Relaxed crystal structures

La3Ru8B6 (Fmmm), relaxed in PBEsol:
{"group": "Fmmm", "cell": {"a": 5.519, "b": 9.711, "c": 17.409}, "sites": [["La", "4a", 0, 0, 0], ["La", "8i", 0, 0, 0.181], ["Ru", "8f", 0.25, 0.25, 0.25], ["Ru", "8i", 0, 0, 0.4146], ["Ru", "16j", 0.25, 0.25, 0.0863], ["B", "8h", 0, 0.3297, 0], ["B", "16m", 0, 0.1619, 0.3287]]}
